Relaxed structures from a DFT study of these cases:
- interstitial P in Al3Sc (Pm-3m)
- a neutral Al vacancy in Al3Sc (Pm-3m)
- P trapped at a vacancy of Al in Al3Sc (Pm-3m)
- a neutral Sc vacancy in Al3Sc (Pm-3m)
- P trapped at a vacancy of Sc in Al3Sc (Pm-3m)
- P migration by the interstitial mechanism in Al3Sc (Pm-3m)

They can include metastable forms, forms that only their symmetry keeps from distorting, and reference structures, such as a clean host or a free molecule. Many lattices were held, and may come from another functional. Learned potentials proposed many of the starting structures, and made any amorphous part.

A free molecule (2 P atoms), relaxed in r2SCAN:
2
pbc="F F F"
P 0 0 0.944
P 0 0 -0.944

A free molecule (2 P atoms), relaxed in PBEsol:
2
pbc="F F F"
P 0 0 0.949
P 0 0 -0.949

A free molecule (2 P atoms), relaxed in RPBE:
2
pbc="F F F"
P 0 0 0.954
P 0 0 -0.954

A free molecule (3 H and 1 P atoms), relaxed in r2SCAN:
4
pbc="F F F"
P 0 0 0.583
H 0 1.187 -0.194
H 1.028 -0.593 -0.194
H -1.028 -0.593 -0.194

A free molecule (3 H and 1 P atoms), relaxed in PBEsol:
4
pbc="F F F"
P 0 0 0.599
H 0 1.191 -0.2
H 1.031 -0.595 -0.2
H -1.031 -0.595 -0.2

A supercell (81 Al, 1 P and 27 Sc atoms), relaxed in r2SCAN:
109
Lattice="12.2605 0 0 0 12.2605 0 0 0 12.2605" pbc="T T T"
Sc 8.174 0 0.012
Al 6.141 2.043 0.024
Al 10.207 2.043 0.025
Sc 8.174 4.086 0.012
Al 2.043 6.141 0.024
Al 6.104 6.104 0.007
Al 10.243 6.104 0.007
Sc 0 8.174 0.012
Sc 4.086 8.174 0.012
Sc 8.174 8.174 0
Al 2.044 10.206 0.024
Al 6.104 10.243 0.007
Al 10.244 10.244 0.007
P 2.043 2.043 0.927
Al 6.115 4.091 2.04
Al 10.232 4.091 2.04
Al 4.091 6.115 2.04
Al 8.174 6.128 2.037
Al 12.256 6.115 2.04
Al 6.128 8.174 2.037
Al 10.219 8.174 2.037
Al 4.091 10.232 2.04
Al 8.174 10.219 2.037
Al 12.256 10.232 2.04
Al 6.115 12.256 2.04
Al 10.233 12.256 2.04
Al 8.174 2.043 2.054
Al 2.043 8.174 2.054
Al 4.163 2.044 2.195
Al 12.185 2.044 2.196
Al 2.043 4.163 2.195
Al 2.044 12.184 2.196
Al 2.044 2.044 4.115
Al 6.156 2.044 4.129
Al 10.193 2.044 4.129
Sc 4.107 4.107 4.126
Sc 8.174 4.094 4.081
Sc 12.241 4.107 4.127
Al 6.139 6.14 4.079
Al 10.208 6.14 4.078
Al 2.043 6.156 4.129
Sc 4.094 8.174 4.082
Sc 8.174 8.174 4.061
Sc 12.253 8.174 4.082
Al 2.044 10.193 4.129
Al 6.14 10.208 4.078
Al 10.208 10.208 4.079
Sc 4.107 12.241 4.127
Sc 12.241 12.241 4.127
Sc 8.174 12.254 4.082
Al 2.044 0.001 6.129
Al 0.001 2.044 6.129
Al 4.087 2.044 6.129
Al 8.174 2.044 6.119
Al 2.044 4.087 6.129
Al 6.148 4.103 6.131
Al 10.2 4.103 6.131
Al 4.103 6.148 6.131
Al 8.174 6.139 6.123
Al 12.244 6.148 6.131
Al 2.043 8.174 6.119
Al 6.139 8.174 6.123
Al 10.208 8.174 6.123
Al 4.103 10.2 6.131
Al 8.174 10.208 6.123
Al 12.244 10.201 6.131
Al 6.148 12.244 6.131
Al 10.2 12.245 6.131
Al 2.044 2.044 8.113
Al 6.177 2.044 8.103
Al 10.171 2.044 8.103
Sc 4.108 4.108 8.138
Sc 12.241 4.108 8.138
Al 2.043 6.177 8.103
Al 2.044 10.171 8.103
Sc 4.108 12.24 8.138
Sc 12.241 12.241 8.138
Sc 8.174 4.098 8.174
Al 6.136 6.136 8.175
Al 10.212 6.136 8.175
Sc 4.098 8.174 8.173
Sc 8.174 8.174 8.199
Sc 12.249 8.174 8.173
Al 6.136 10.212 8.175
Al 10.212 10.212 8.175
Sc 8.174 12.249 8.174
Al 4.401 2.043 10.102
Al 11.946 2.044 10.102
Al 2.043 4.401 10.101
Al 2.044 11.946 10.102
Al 8.174 2.043 10.217
Al 6.144 4.121 10.222
Al 10.203 4.121 10.222
Al 4.121 6.145 10.222
Al 8.173 6.133 10.233
Al 12.226 6.145 10.222
Al 2.043 8.174 10.216
Al 6.133 8.174 10.233
Al 10.215 8.174 10.232
Al 4.121 10.202 10.222
Al 8.174 10.215 10.233
Al 12.227 10.203 10.222
Al 6.145 12.226 10.222
Al 10.203 12.227 10.222
Al 2.043 2.043 10.944
Sc 0.126 0.124 12.243
Sc 3.963 0.122 12.243
Sc 0.124 3.963 12.242
Sc 3.962 3.963 12.243

A supercell (80 Al, 1 P and 27 Sc atoms), relaxed in r2SCAN:
108
Lattice="12.2605 0 0 0 12.2605 0 0 0 12.2605" pbc="T T T"
Sc 8.175 0.007 0
Sc 0.085 0.084 0
Sc 4.002 0.085 0
P 2.042 2.042 0.001
Al 6.117 2.043 0
Al 10.231 2.043 0
Sc 0.085 4.001 0
Sc 4.001 4 0
Sc 8.175 4.079 0
Al 2.044 6.116 0
Al 6.115 6.114 0
Al 10.233 6.114 0
Sc 0.007 8.174 0
Sc 4.08 8.174 0
Sc 8.175 8.174 0
Al 2.044 10.23 0
Al 6.115 10.232 0
Al 10.233 10.232 0
Al 6.122 0.001 2.039
Al 10.226 0.001 2.039
Al 8.174 2.043 2.043
Al 6.122 4.085 2.039
Al 10.226 4.085 2.039
Al 0.002 6.121 2.039
Al 4.085 6.121 2.039
Al 8.174 6.124 2.036
Al 2.044 8.173 2.043
Al 6.125 8.173 2.036
Al 10.223 8.173 2.036
Al 0.002 10.225 2.039
Al 4.085 10.226 2.039
Al 8.174 10.222 2.036
Al 4.105 2.043 2.103
Al 12.243 2.043 2.102
Al 2.043 4.104 2.103
Al 2.044 12.242 2.103
Sc 8.175 0 4.084
Al 2.044 2.043 4.091
Al 6.134 2.043 4.091
Al 10.215 2.043 4.091
Sc 4.089 4.088 4.096
Sc 8.174 4.086 4.084
Sc 12.259 4.088 4.096
Al 2.044 6.133 4.091
Al 6.131 6.13 4.082
Al 10.217 6.13 4.082
Sc 0.001 8.174 4.084
Sc 4.087 8.174 4.084
Sc 8.175 8.174 4.07
Al 2.044 10.214 4.091
Al 6.132 10.216 4.082
Al 10.217 10.216 4.082
Sc 4.089 12.258 4.097
Sc 12.259 12.258 4.096
Al 4.093 2.043 6.131
Al 8.174 2.043 6.13
Al 12.256 2.043 6.131
Al 2.044 4.092 6.131
Al 6.134 4.088 6.13
Al 10.214 4.088 6.13
Al 4.089 6.133 6.13
Al 8.174 6.132 6.13
Al 12.259 6.133 6.13
Al 2.044 8.174 6.13
Al 6.133 8.173 6.13
Al 10.216 8.174 6.13
Al 4.089 10.214 6.13
Al 8.174 10.215 6.13
Al 12.259 10.214 6.13
Al 2.044 12.255 6.131
Al 6.134 12.258 6.13
Al 10.215 12.258 6.13
Sc 8.175 0 8.177
Al 2.044 2.043 8.17
Al 6.134 2.043 8.17
Al 10.215 2.043 8.17
Sc 4.089 4.088 8.165
Sc 8.174 4.086 8.177
Sc 12.259 4.088 8.165
Al 2.044 6.133 8.17
Al 6.132 6.131 8.179
Al 10.217 6.131 8.179
Sc 0.001 8.174 8.177
Sc 4.087 8.174 8.177
Sc 8.175 8.174 8.19
Al 2.044 10.214 8.17
Al 6.132 10.216 8.179
Al 10.217 10.216 8.179
Sc 4.089 12.258 8.164
Sc 12.259 12.258 8.165
Al 6.122 0.001 10.222
Al 10.227 0.001 10.222
Al 4.105 2.043 10.158
Al 8.174 2.043 10.217
Al 12.244 2.043 10.159
Al 2.044 4.104 10.159
Al 6.122 4.085 10.222
Al 10.226 4.085 10.222
Al 0.002 6.121 10.222
Al 4.085 6.121 10.222
Al 8.174 6.124 10.224
Al 2.044 8.173 10.217
Al 6.125 8.173 10.224
Al 10.223 8.173 10.224
Al 0.002 10.226 10.222
Al 4.085 10.226 10.222
Al 8.174 10.222 10.224
Al 2.044 12.243 10.159

A supercell (81 Al, 1 P and 26 Sc atoms), relaxed in r2SCAN:
108
Lattice="12.2605 0 0 0 12.2605 0 0 0 12.2605" pbc="T T T"
Al 6.13 2.058 0.001
Al 2.058 6.13 0.001
Al 10.203 6.13 0.001
Al 6.13 10.202 0.001
P 12.255 12.25 1.044
Al 2.162 0.002 2.032
Al 10.094 0.002 2.036
Al 4.082 2.054 2.031
Al 8.179 2.054 2.031
Al 0.002 2.158 2.03
Al 2.054 4.08 2.031
Al 6.13 4.092 2.042
Al 10.207 4.08 2.031
Al 4.093 6.13 2.042
Al 8.168 6.13 2.042
Al 2.055 8.178 2.031
Al 6.13 8.167 2.041
Al 10.206 8.179 2.032
Al 0.001 10.091 2.037
Al 4.08 10.206 2.031
Al 8.18 10.206 2.031
Al 6.13 0 2.051
Al 0 6.129 2.051
Sc 0 -0.001 4.055
Sc 4.097 -0.001 4.103
Sc 8.163 -0.001 4.104
Al 2.05 2.049 4.087
Al 10.212 2.049 4.087
Al 6.13 2.05 4.09
Sc 0 4.096 4.102
Sc 4.083 4.083 4.082
Sc 8.178 4.083 4.082
Al 2.051 6.129 4.09
Al 6.13 6.13 4.085
Al 10.21 6.129 4.09
Sc 0 8.161 4.104
Sc 4.084 8.177 4.082
Sc 8.177 8.176 4.082
Al 2.05 10.21 4.086
Al 6.13 10.209 4.09
Al 10.211 10.21 4.086
Al 2.036 -0.001 6.134
Al 6.13 -0.001 6.147
Al 10.225 -0.001 6.134
Al 0 2.035 6.134
Al 4.082 2.041 6.133
Al 8.179 2.042 6.133
Al 2.042 4.082 6.133
Al 6.13 4.087 6.129
Al 10.219 4.082 6.132
Al 0 6.129 6.147
Al 4.087 6.13 6.129
Al 8.174 6.13 6.129
Al 2.042 8.178 6.133
Al 6.13 8.173 6.129
Al 10.219 8.178 6.133
Al 0 10.224 6.134
Al 4.083 10.218 6.133
Al 8.178 10.218 6.133
Sc 0 -0.001 8.175
Sc 4.082 -0.001 8.175
Sc 8.179 0 8.175
Al 2.032 2.031 8.185
Al 6.13 2.042 8.175
Al 10.229 2.031 8.185
Sc 0 4.081 8.175
Sc 4.079 4.078 8.171
Sc 8.182 4.078 8.171
Al 2.042 6.13 8.175
Al 6.131 6.13 8.164
Al 10.219 6.13 8.175
Sc 0 8.178 8.175
Sc 4.079 8.181 8.17
Sc 8.182 8.181 8.17
Al 2.032 10.228 8.185
Al 6.13 10.218 8.175
Al 10.229 10.228 8.185
Al 6.13 -0.001 10.202
Al 4.084 2.042 10.222
Al 8.177 2.042 10.222
Al 2.043 4.083 10.222
Al 6.13 4.087 10.203
Al 10.218 4.083 10.222
Al 0 6.13 10.203
Al 4.087 6.13 10.203
Al 8.174 6.13 10.203
Al 2.043 8.177 10.222
Al 6.13 8.173 10.203
Al 10.218 8.177 10.222
Al 4.084 10.217 10.222
Al 8.177 10.217 10.222
Al 1.996 0 10.287
Al 10.265 0 10.287
Al 0.001 1.995 10.287
Al 0.001 10.265 10.287
Sc 4.13 0 12.249
Sc 8.13 0 12.249
Al 2.015 2.014 12.24
Al 10.246 2.013 12.24
Sc 0 4.129 12.249
Al 6.131 6.13 12.244
Sc 0 8.13 12.249
Al 2.013 10.246 12.24
Al 10.248 10.248 12.24
Sc 4.1 4.1 12.251
Sc 8.161 4.1 12.251
Sc 4.1 8.16 12.251
Sc 8.161 8.16 12.251
